Relaxed surfaces of In5Ga3O12 (P63/mmc)

Miller indices refer to the conventional cell with roughly a = 6.8 Å, c = 12.2 Å. A slab's termination, or an adsorbate's site, needn't be the most stable one. Unless it was free, the lattice is the bulk crystal's, which may come from another functional.

A (10-10) slab (12 Ga, 20 In and 48 O atoms), relaxed in r2SCAN with the first 28 atoms held:
80
Lattice="6.7292 0 0 0 12.1963 0 0 0 25.0411" pbc="T T F"
O 0 9.147 10.95
In 0 0 11.073
In 3.365 0 11.073
O 3.365 3.049 11.073
In 0 6.098 11.073
In 3.365 6.098 11.073
O 3.365 9.147 11.073
O 0 3.049 11.197
O 1.698 1.064 12.036
O 5.031 1.064 12.036
Ga 1.684 3.049 12.043
Ga 5.045 3.049 12.043
O 1.698 5.035 12.036
O 5.031 5.035 12.036
O 0 7.055 13.016
O 3.365 7.162 12.998
In 0 9.147 13.016
Ga 3.365 9.147 13.013
O 3.365 11.133 12.998
O 0 11.239 13.016
O 1.575 3.049 13.926
O 5.154 3.049 13.926
In 1.682 0 13.987
In 5.047 0 13.987
In 1.682 6.098 13.987
In 5.047 6.098 13.987
O 1.789 9.147 14.049
O 4.94 9.147 14.049
O 3.365 7.112 7.05
O 3.365 11.183 7.05
In 3.365 9.147 7.126
O 0 7.312 7.175
O 0 10.982 7.175
Ga 0 9.147 7.523
O 1.807 3.049 8.15
O 4.922 3.049 8.15
In 1.692 6.29 8.198
In 5.037 6.29 8.198
In 1.692 12.004 8.198
In 5.037 12.004 8.198
O 1.675 9.147 8.327
O 5.055 9.147 8.327
O 0 0.843 9.025
In 0 3.049 9.02
O 0 5.255 9.025
O 3.365 0.89 9.065
Ga 3.365 3.049 9.054
O 3.365 5.208 9.065
O 1.687 7.192 10.18
O 5.042 7.192 10.18
Ga 1.706 9.147 10.2
Ga 5.023 9.147 10.2
O 1.687 11.102 10.18
O 5.042 11.102 10.18
O 3.365 0.979 14.912
O 0 1.08 14.91
Ga 0 3.049 14.851
In 3.365 3.049 14.858
O 0 5.018 14.91
O 3.365 5.119 14.912
Ga 1.712 9.147 16.012
Ga 5.018 9.147 16.012
O 1.684 7.012 16.057
O 5.046 7.012 16.057
O 1.684 11.283 16.057
O 5.046 11.283 16.057
O 0 9.147 16.648
O 0 3.049 16.74
O 3.365 9.147 16.798
In 0 0.18 16.872
In 3.365 0.151 16.915
O 3.365 3.049 16.911
In 0 5.918 16.872
In 3.365 5.948 16.915
Ga 1.657 3.049 17.656
Ga 5.072 3.049 17.656
O 1.662 1.197 17.903
O 5.067 1.197 17.903
O 1.662 4.901 17.903
O 5.067 4.901 17.903

A (21-30) slab (30 Ga, 50 In and 120 O atoms), relaxed in r2SCAN with the first 72 atoms held:
200
Lattice="12.1963 0 0 0 17.8037 0 0 0 25.3998" pbc="T T F"
O 1.064 1.902 10.882
Ga 3.049 1.907 10.867
O 5.035 1.902 10.882
O 1.064 10.827 10.861
Ga 3.049 10.812 10.864
O 5.035 10.827 10.861
O 7.162 0.012 11.245
Ga 9.147 0.002 11.233
O 11.133 0.012 11.245
O 7.055 8.902 11.231
In 9.147 8.902 11.231
O 11.239 8.902 11.231
O 9.147 15.937 11.482
O 9.147 6.873 11.622
In 0 6.994 11.599
In 6.098 6.994 11.599
O 3.049 7.115 11.575
In 0 15.896 11.599
In 6.098 15.896 11.599
O 3.049 15.856 11.715
O 0.957 5.087 11.966
In 3.049 5.087 11.966
O 5.141 5.087 11.966
O 1.064 13.977 11.952
Ga 3.049 13.987 11.964
O 5.035 13.977 11.952
O 7.162 3.161 12.336
Ga 9.147 3.177 12.333
O 11.133 3.161 12.336
O 7.162 12.087 12.315
Ga 9.147 12.082 12.33
O 11.133 12.087 12.315
O 3.049 10.093 12.607
In 0 1.272 12.7
O 3.049 1.272 12.7
In 6.098 1.272 12.7
O 9.147 1.272 12.7
In 0 10.174 12.7
In 6.098 10.174 12.7
O 9.147 10.254 12.793
O 1.064 8.26 13.084
Ga 3.049 8.265 13.069
O 5.035 8.26 13.084
O 1.064 17.186 13.064
Ga 3.049 17.17 13.067
O 5.035 17.186 13.064
O 7.162 6.37 13.448
Ga 9.147 6.36 13.436
O 11.133 6.37 13.448
O 7.055 15.26 13.434
In 9.147 15.26 13.434
O 11.239 15.26 13.434
O 9.147 4.491 13.685
In 0 4.451 13.801
In 6.098 4.451 13.801
O 9.147 13.232 13.825
In 0 13.353 13.801
In 6.098 13.353 13.801
O 3.049 13.474 13.778
O 3.049 4.411 13.918
O 1.064 2.531 14.154
Ga 3.049 2.542 14.166
O 5.035 2.531 14.154
O 0.957 11.445 14.168
In 3.049 11.445 14.168
O 5.141 11.445 14.168
O 7.162 0.642 14.518
Ga 9.147 0.637 14.533
O 11.133 0.642 14.518
O 7.162 9.52 14.539
Ga 9.147 9.535 14.536
O 11.133 9.52 14.539
O 4.815 0.982 7.447
O 1.036 9.536 7.411
O 5.029 9.929 7.417
O 1.287 0.691 7.522
In 5.339 2.924 7.47
O 3.236 3.164 7.515
In 5.426 11.9 7.537
O 3.324 12.092 7.499
In 2.916 10.03 7.578
O 7.298 8.164 7.707
Ga 2.913 1.311 7.787
O 7.398 17.12 7.796
O 11.066 16.814 7.912
O 10.948 7.98 7.958
Ga 9.122 7.93 8.106
O 2.572 15.09 8.204
Ga 9.246 16.792 8.178
O 5.506 4.673 8.365
O 8.848 6.113 8.439
O 3.002 6.307 8.445
O 5.485 13.673 8.399
O 8.889 14.974 8.398
In 0.166 15.241 8.44
In 6.707 15.281 8.446
In 6.571 6.382 8.455
In 12.182 6.406 8.481
Ga 2.685 4.539 8.637
O 0.827 4.552 8.613
O 0.73 13.244 8.598
Ga 2.583 13.316 8.639
O 7.054 2.417 8.802
O 7.177 11.417 8.875
In 9.135 2.409 9
O 11.14 2.441 8.964
O 10.92 11.282 9.109
In 0.014 0.616 9.201
In 12.185 9.548 9.213
Ga 9.096 11.298 9.204
In 6.119 0.508 9.3
In 6.165 9.421 9.268
O 8.947 9.436 9.257
O 9.158 0.394 9.417
O 3.201 0.662 9.534
O 3.15 9.441 9.58
O 5.241 16.41 9.642
O 5.187 7.562 9.674
In 3.087 16.414 9.67
Ga 3.065 7.582 9.753
O 1.018 7.661 9.801
O 0.96 16.586 9.85
Ga 9.149 5.611 10.224
O 11.078 5.675 10.182
Ga 9.192 14.526 10.192
O 11.104 14.576 10.177
O 3.121 3.758 10.322
O 7.175 5.612 10.35
In 12.114 3.731 10.435
O 3.098 12.75 10.414
O 7.219 14.521 10.386
In 6.121 3.77 10.543
O 9.097 12.636 10.532
In 12.078 12.632 10.452
O 9.108 3.762 10.556
In 6.098 12.711 10.555
In 0 7.636 14.845
O 3.009 16.586 14.844
O 2.999 7.711 14.868
In 5.98 7.715 14.948
In 0.023 16.577 14.857
O 1.121 5.826 15.013
O 9.196 7.597 14.985
O 1.077 14.735 15.05
In 6.016 16.616 14.965
O 9.219 16.589 15.078
Ga 3.094 5.821 15.208
O 5.006 5.771 15.223
Ga 3.051 14.736 15.176
O 4.98 14.672 15.218
O 7.058 3.761 15.55
O 7.116 12.686 15.599
Ga 9.163 12.765 15.647
In 9.186 3.933 15.729
O 11.285 12.785 15.726
O 11.339 3.937 15.757
O 9.248 10.907 15.82
O 9.3 1.881 15.865
O 3.06 2.149 15.982
In 0.021 2.036 16.1
In 0.067 10.926 16.132
O 2.849 10.911 16.142
In 6.112 1.927 16.199
Ga 2.998 9.049 16.196
In 6.087 10.799 16.187
O 4.822 9.065 16.291
In 3.037 0.134 16.4
O 5.041 0.103 16.436
O 1.079 8.93 16.525
O 0.956 0.126 16.598
Ga 8.681 7.031 16.76
O 6.828 7.103 16.802
O 6.926 15.795 16.787
Ga 8.783 15.808 16.763
In 6.084 13.941 16.919
In 0.472 13.965 16.945
In 0.609 5.067 16.954
In 6.264 5.106 16.96
O 2.79 5.373 17.002
O 11.583 6.674 17.001
O 9.1 14.04 16.955
O 2.75 14.234 16.961
O 11.604 15.675 17.035
Ga 3.147 3.555 17.222
O 8.67 5.257 17.196
Ga 3.023 12.417 17.294
O 4.85 12.367 17.441
O 4.968 3.533 17.488
Ga 9.011 1.232 17.613
O 1.3 3.227 17.604
O 1.2 12.183 17.693
In 9.014 10.317 17.822
O 7.385 1.853 17.878
O 9.422 8.255 17.901
In 11.524 8.448 17.863
O 9.334 17.184 17.885
In 11.437 17.423 17.93
O 10.913 1.561 17.953
O 11.127 10.418 17.983
O 7.134 10.811 17.989

A (11-20) slab (24 Ga, 40 In and 96 O atoms), relaxed in r2SCAN with the first 60 atoms held:
160
Lattice="11.6553 0 0 0 12.1963 0 0 0 27.7984" pbc="T T F"
O 2.975 3.049 12.11
O 8.68 9.147 12.11
In 2.914 0 12.217
In 8.741 0 12.217
O 4.866 1.064 12.233
O 10.693 1.064 12.201
Ga 4.858 3.049 12.219
Ga 10.685 3.049 12.215
O 4.866 5.035 12.233
O 10.693 5.035 12.201
In 2.914 6.098 12.217
In 8.741 6.098 12.217
O 0.962 7.162 12.201
O 6.79 7.162 12.233
Ga 0.97 9.147 12.215
Ga 6.798 9.147 12.219
O 0.962 11.133 12.201
O 6.79 11.133 12.233
O 8.803 3.049 12.324
O 2.852 9.147 12.324
In 0 0 13.899
In 5.828 0 13.899
O 1.943 0.957 13.899
O 7.752 1.064 13.899
In 1.943 3.049 13.899
O 5.828 3.049 13.899
Ga 7.768 3.049 13.899
O 11.532 3.049 13.899
O 7.752 5.035 13.899
O 1.943 5.141 13.899
In 0 6.098 13.899
In 5.828 6.098 13.899
O 9.713 7.055 13.899
O 3.903 7.162 13.899
O 0.123 9.147 13.899
Ga 3.888 9.147 13.899
O 5.828 9.147 13.899
In 9.713 9.147 13.899
O 3.903 11.133 13.899
O 9.713 11.239 13.899
O 8.803 3.049 15.475
O 2.852 9.147 15.475
In 2.914 0 15.581
In 8.741 0 15.581
O 4.866 1.064 15.566
O 10.693 1.064 15.597
Ga 4.858 3.049 15.579
Ga 10.685 3.049 15.584
O 4.866 5.035 15.566
O 10.693 5.035 15.597
In 2.914 6.098 15.581
In 8.741 6.098 15.581
O 0.962 7.162 15.597
O 6.79 7.162 15.566
Ga 0.97 9.147 15.584
Ga 6.798 9.147 15.579
O 0.962 11.133 15.597
O 6.79 11.133 15.566
O 2.975 3.049 15.688
O 8.68 9.147 15.688
O 7.476 4.973 7.148
O 4.179 11.071 7.148
O 7.746 1.154 7.197
O 3.91 7.252 7.197
O 5.604 2.679 7.303
O 6.051 8.777 7.303
In 5.782 0.336 7.398
Ga 7.398 3.06 7.387
In 5.874 6.434 7.398
Ga 4.258 9.158 7.387
Ga 4.589 3.064 8.823
O 8.635 3.238 8.805
O 2.789 3.322 8.816
O 4.867 5.114 8.78
In 2.912 6.067 8.847
Ga 7.066 9.162 8.823
O 3.02 9.336 8.805
O 8.866 9.42 8.816
O 6.789 11.212 8.78
In 8.744 12.166 8.847
O 10.536 1.188 8.89
O 10.68 4.877 8.858
In 8.743 5.733 8.875
O 1.119 7.286 8.89
O 0.975 10.975 8.858
In 2.913 11.831 8.875
O 4.57 0.989 8.993
O 7.086 7.087 8.993
Ga 10.539 3.027 9.09
Ga 1.116 9.125 9.09
O 1.948 1.005 10.423
Ga 1.97 3.045 10.443
O 9.707 7.103 10.423
Ga 9.685 9.143 10.443
In 0.003 0.041 10.46
O 7.722 0.937 10.528
O 5.574 3.063 10.473
O 1.897 5.1 10.537
In 11.652 6.139 10.46
O 3.934 7.035 10.528
O 6.081 9.161 10.473
O 9.758 11.198 10.537
O 0.044 3.011 10.601
In 7.631 2.99 10.624
In 5.853 6.062 10.58
In 4.025 9.088 10.624
O 11.611 9.109 10.601
In 5.803 12.16 10.58
O 7.726 5.058 10.654
O 3.929 11.156 10.654
O 1.861 1.129 17.115
O 9.794 7.227 17.115
O 7.741 0.92 17.241
Ga 1.812 3.097 17.197
O 5.758 3.131 17.207
In 11.617 6.081 17.213
O 3.914 7.018 17.241
O 5.897 9.229 17.207
Ga 9.843 9.195 17.197
In 0.038 12.179 17.213
O 11.557 3.067 17.307
O 1.876 5.044 17.282
O 0.098 9.165 17.307
O 9.779 11.142 17.282
In 7.833 3.056 17.373
O 7.773 5.191 17.395
In 5.807 6.055 17.358
In 3.822 9.155 17.373
O 3.883 11.29 17.395
In 5.849 12.153 17.358
Ga 4.623 3.118 18.681
Ga 7.032 9.216 18.681
O 2.739 2.881 18.834
O 10.323 5.026 18.756
O 8.916 8.979 18.834
O 1.332 11.124 18.756
In 2.904 0.425 18.873
In 8.751 6.523 18.873
In 8.815 0.095 18.969
O 10.896 0.962 18.999
O 4.842 1.272 18.965
Ga 10.533 2.972 18.997
O 4.664 4.949 18.962
In 2.84 6.194 18.969
O 0.76 7.06 18.999
O 6.813 7.37 18.965
Ga 1.122 9.071 18.997
O 6.991 11.047 18.962
O 8.765 2.489 19.121
O 2.89 8.587 19.121
In 11.503 5.697 20.397
In 0.152 11.795 20.397
In 1.672 3.041 20.624
O 11.335 3.477 20.616
In 9.984 9.139 20.624
O 0.32 9.575 20.616
O 1.787 0.956 20.731
O 1.904 5.131 20.677
O 9.868 7.054 20.731
O 9.751 11.229 20.677

A (20-21) slab (24 Ga, 40 In and 96 O atoms), relaxed in r2SCAN with the first 62 atoms held:
160
Lattice="6.7292 0 0 3.3646 25.0791 0 0 0 25.6762" pbc="T T F"
O 6.729 1.583 10.833
Ga 1.684 7.768 11.186
Ga 5.045 7.768 11.186
O 6.729 11.891 11.171
O 3.365 11.99 11.214
In 3.365 20.308 11.185
Ga 6.729 20.308 11.182
O 5.063 24.536 11.187
O 8.396 24.536 11.187
In 3.365 4.577 11.421
In 6.729 4.577 11.421
In 5.047 17.117 11.421
In 8.411 17.117 11.421
O 6.729 22.243 11.628
Ga 1.684 1.386 11.656
Ga 5.045 1.386 11.656
O 1.698 9.697 11.655
O 5.031 9.697 11.655
Ga 3.365 13.925 11.66
In 6.729 13.925 11.657
O 3.365 22.343 11.671
O 6.729 7.571 12.01
O 1.698 3.319 12.11
O 5.031 3.319 12.11
O 3.365 7.543 12.13
O 3.365 15.852 12.136
O 6.729 15.96 12.143
O 5.154 20.068 12.19
O 8.305 20.068 12.19
In 3.365 10.508 12.838
In 6.729 10.508 12.838
In 5.047 23.048 12.838
In 8.411 23.048 12.838
O 1.575 0.949 13.487
O 5.154 0.949 13.487
O 6.729 5.057 13.533
O 3.365 5.164 13.54
O 3.365 13.474 13.547
O 5.031 17.698 13.567
O 8.427 17.698 13.567
O 6.729 13.445 13.667
Ga 3.365 7.092 14.017
In 6.729 7.091 14.019
O 1.698 11.319 14.021
O 5.031 11.319 14.021
Ga 5.045 19.631 14.02
Ga 8.414 19.631 14.02
O 6.729 23.753 14.005
O 3.365 23.852 14.048
In 1.682 3.9 14.255
In 5.047 3.9 14.255
In 3.365 16.439 14.255
In 6.729 16.439 14.255
In 3.365 0.709 14.491
Ga 6.729 0.708 14.494
O 3.365 9.027 14.463
O 6.729 9.126 14.505
Ga 5.045 13.248 14.49
Ga 8.414 13.248 14.49
O 5.031 21.56 14.489
O 8.427 21.56 14.489
O 6.729 19.434 14.844
O 3.409 6.396 7.747
In 6.74 12.484 7.74
In 5.224 24.915 7.668
O 1.809 2.004 7.799
O 6.672 6.62 7.802
O 5.077 19.133 7.772
O 8.522 19.147 7.906
O 4.912 2.846 7.973
O 6.729 14.631 8.013
O 3.374 15.277 8.029
In 3.422 8.349 8.308
Ga 5.148 20.912 8.392
O 5.267 22.816 8.42
O 10.067 25.057 8.352
O 3.633 0.185 8.53
Ga 6.735 8.363 8.517
O 6.779 10.288 8.544
O 1.844 12.717 8.467
O 4.912 12.685 8.481
In 3.391 17.678 8.539
In 4.994 5.105 8.568
Ga 8.498 20.886 8.568
In 6.663 2.1 8.732
In 1.635 5.575 8.704
In 6.749 18.108 8.676
Ga 3.385 2.193 8.826
O 3.346 10.276 8.816
Ga 4.98 14.731 8.798
Ga 8.488 14.739 8.795
O 8.412 22.669 8.925
O 5.199 16.701 9.228
O 8.276 16.694 9.222
O 3.525 20.858 9.228
O 3.133 4.12 9.303
O 6.838 4.196 9.258
O 1.628 8.039 9.345
O 6.745 20.593 9.334
O 5.155 8.256 9.418
In 4.972 11.115 9.951
In 1.763 11.166 9.955
In 3.288 23.728 9.968
In 6.813 23.691 9.969
O 3.369 1.683 10.744
O 5.024 5.822 10.683
O 4.929 14.282 10.664
O 8.53 14.277 10.664
O 3.365 18.271 10.654
O 1.679 5.869 10.845
O 6.733 18.402 10.801
O 8.404 15.154 14.818
O 3.363 2.715 14.902
O 3.371 19.333 14.942
O 6.736 2.657 14.99
O 1.792 6.724 15.008
O 4.939 6.718 15.007
O 5.034 15.199 14.982
In 1.633 9.852 15.736
In 6.671 22.325 15.692
In 3.464 22.451 15.714
In 5.126 9.921 15.754
O 6.712 0.302 16.294
O 5.021 12.801 16.268
O 8.419 13.025 16.339
O 6.845 16.824 16.417
O 3.149 16.887 16.375
O 3.48 0.436 16.53
O 1.835 4.295 16.481
O 4.93 4.292 16.466
O 5.119 23.455 16.73
O 6.784 10.9 16.837
Ga 3.394 18.83 16.848
Ga 1.666 6.259 16.872
Ga 5.09 6.267 16.866
In 6.669 18.902 16.943
Ga 6.699 12.717 17.049
In 8.383 15.443 16.964
Ga 1.688 0.151 17.119
In 3.404 2.911 17.063
In 6.749 3.273 17.099
O 3.356 10.59 17.143
In 4.995 15.895 17.105
O 1.541 8.289 17.199
O 5.209 8.32 17.181
O 3.623 20.879 17.15
O 8.537 23.301 17.202
Ga 5.152 0.129 17.277
O 6.68 21.019 17.334
In 3.383 12.632 17.461
O 6.738 5.786 17.551
O 3.384 6.342 17.747
O 4.912 18.179 17.704
O 1.645 1.866 17.825
O 6.646 14.42 17.808
O 5.173 1.899 17.931
In 3.378 8.472 17.947
O 8.55 19.018 17.864
O 3.394 14.616 17.981
In 8.569 21.185 17.994

A (0001) slab (18 Ga, 30 In and 72 O atoms), relaxed in r2SCAN with the first 60 atoms held:
120
Lattice="11.6553 0 0 5.8276 10.0938 0 0 0 26.5363" pbc="T T F"
O 0 0 11.283
In 3.885 0 11.283
O 5.951 0 11.283
Ga 9.715 0 11.283
O 8.68 1.575 11.283
Ga 0.97 1.68 11.283
Ga 6.798 1.684 11.283
O 2.852 1.789 11.283
Ga 3.888 3.365 11.283
O 5.828 3.365 11.283
In 9.713 3.365 11.283
O 11.779 3.365 11.283
O 2.852 4.94 11.283
Ga 6.798 5.045 11.283
Ga 12.625 5.049 11.283
O 8.68 5.154 11.283
In 3.885 6.729 11.283
O 5.951 6.729 11.283
Ga 9.715 6.729 11.283
O 11.655 6.729 11.283
O 8.68 8.305 11.283
Ga 6.798 8.414 11.283
Ga 12.625 8.409 11.283
O 14.507 8.518 11.283
O 9.731 0 13.268
O 0.962 1.666 13.268
O 6.79 1.698 13.268
O 3.903 3.365 13.268
O 6.79 5.031 13.268
O 12.617 5.063 13.268
O 9.731 6.729 13.268
O 6.79 8.427 13.268
O 12.617 8.396 13.268
O 3.885 0 13.375
O 9.713 3.365 13.375
O 3.885 6.729 13.375
In 0 0 14.332
In 5.828 0 14.332
In 2.914 1.682 14.332
In 8.741 1.682 14.332
In 5.828 3.365 14.332
In 11.655 3.365 14.332
In 2.914 5.047 14.332
In 8.741 5.047 14.332
In 5.828 6.729 14.332
In 11.655 6.729 14.332
In 8.741 8.411 14.332
In 14.569 8.411 14.332
O 7.77 0 15.289
O 1.943 3.365 15.289
O 7.77 6.729 15.289
O 1.924 0 15.395
O 4.866 1.698 15.395
O 10.693 1.666 15.395
O 7.752 3.365 15.395
O 4.866 5.031 15.395
O 10.693 5.063 15.395
O 13.58 6.729 15.395
O 4.866 8.427 15.395
O 10.693 8.396 15.395
O 10.708 1.619 7.211
O 4.881 1.746 7.211
O 7.703 3.375 7.211
O 1.998 3.46 7.247
O 10.727 5.099 7.211
O 7.66 6.729 7.247
O 10.727 8.359 7.211
O 13.653 9.998 7.247
O 7.703 10.083 7.211
In 2.936 1.655 8.018
In 8.764 1.71 8.018
In 11.62 3.37 8.018
In 8.754 5.014 8.018
In 8.754 8.445 8.018
In 11.62 10.088 8.018
In 0.125 0.216 8.332
In 5.953 3.148 8.332
In 11.405 6.729 8.332
In 2.8 4.849 8.501
In 6.056 6.729 8.501
In 14.455 8.609 8.501
O 3.885 6.729 8.765
O 3.885 0 9.181
O 9.713 3.365 9.181
O 6.874 1.552 9.328
O 1.046 1.813 9.328
O 4.03 3.435 9.323
O 6.665 4.957 9.323
O 12.615 5.208 9.323
O 9.562 6.729 9.328
O 12.615 8.25 9.323
O 6.665 8.502 9.323
O 15.685 10.023 9.323
Ga 4.817 5.114 17.269
Ga 13.676 6.729 17.269
Ga 4.817 8.344 17.269
Ga 1.864 0.237 17.373
Ga 5.101 1.632 17.373
Ga 10.929 1.733 17.373
Ga 7.691 3.127 17.373
Ga 10.518 5.234 17.373
Ga 10.518 8.224 17.373
In 7.754 0.027 17.489
In 1.927 3.337 17.489
O 5.682 3.618 17.545
In 7.802 6.729 17.489
O 11.948 6.729 17.545
O 5.682 9.841 17.545
O 3.314 1.686 17.609
O 9.142 1.679 17.609
O 11.458 3.713 17.609
O 8.538 4.702 17.609
O 8.538 8.756 17.609
O 11.458 9.746 17.609
O 2.993 5.185 17.692
O 5.668 6.729 17.692
O 14.649 8.274 17.692
O 0.96 1.662 18.168
O 6.787 1.702 18.168
O 9.736 6.729 18.168

A (0001) slab (12 Ga, 20 In and 48 O atoms), relaxed in r2SCAN:
80
Lattice="6.7292 0 0 0 11.6553 0 0 0 26.5363" pbc="T T F"
O 0 10.481 6.542
O 3.365 9.838 6.861
O 1.56 7.936 7.09
O 5.169 7.936 7.09
Ga 1.525 9.958 7.307
Ga 5.204 9.958 7.307
Ga 3.365 7.988 7.447
In 0 6.67 7.909
O 0 2.096 9.115
O 3.365 2.163 9.086
O 1.482 5.356 9.099
O 5.247 5.356 9.099
O 1.651 10.688 9.052
O 5.078 10.688 9.052
O 3.365 7.999 9.301
O 0 7.957 9.537
In 1.666 3.14 9.915
In 5.063 3.14 9.915
In 3.365 0.236 10.009
In 0 0.214 10.129
In 3.365 6.031 10.191
In 1.663 8.931 10.466
In 5.066 8.931 10.466
In 0 6.045 10.727
O 3.365 4.122 11.132
O 1.716 1.095 11.185
O 5.013 1.095 11.185
O 0 3.971 11.15
O 3.365 10.009 11.216
O 0 10.008 11.336
O 1.814 6.992 11.437
O 4.915 6.992 11.437
Ga 1.67 1.146 13.111
Ga 5.059 1.146 13.111
O 0 6.118 13.136
O 0 0.181 13.187
O 1.825 3.042 13.249
O 4.904 3.042 13.249
In 0 4.022 13.234
Ga 3.365 4.113 13.152
O 3.365 6.009 13.35
O 1.539 8.87 13.287
O 5.19 8.87 13.287
In 3.365 9.849 13.303
O 3.365 0.29 13.4
Ga 1.695 6.974 13.425
Ga 5.034 6.974 13.425
Ga 0 9.941 13.384
O 1.55 1.164 15.1
O 5.179 1.164 15.1
O 3.365 4.18 15.201
O 0 4.181 15.321
O 1.648 6.923 15.351
O 5.081 6.923 15.351
O 3.365 9.799 15.386
O 0 9.949 15.405
In 3.365 0.217 15.809
In 1.702 3.103 16.07
In 5.027 3.103 16.07
In 0 0.204 16.346
In 3.365 6.042 16.407
In 0 6.064 16.527
In 1.699 8.968 16.621
In 5.03 8.968 16.621
O 3.365 2.129 16.999
O 0 2.172 17.235
O 3.365 7.923 17.422
O 1.883 11.183 17.437
O 4.846 11.183 17.437
O 1.714 4.86 17.485
O 5.016 4.86 17.485
O 0 7.991 17.451
In 3.365 0.843 18.628
Ga 0 2.161 19.089
Ga 1.84 4.13 19.229
Ga 4.89 4.13 19.229
O 1.805 2.109 19.446
O 4.924 2.109 19.446
O 0 4.011 19.675
O 3.365 4.654 19.994
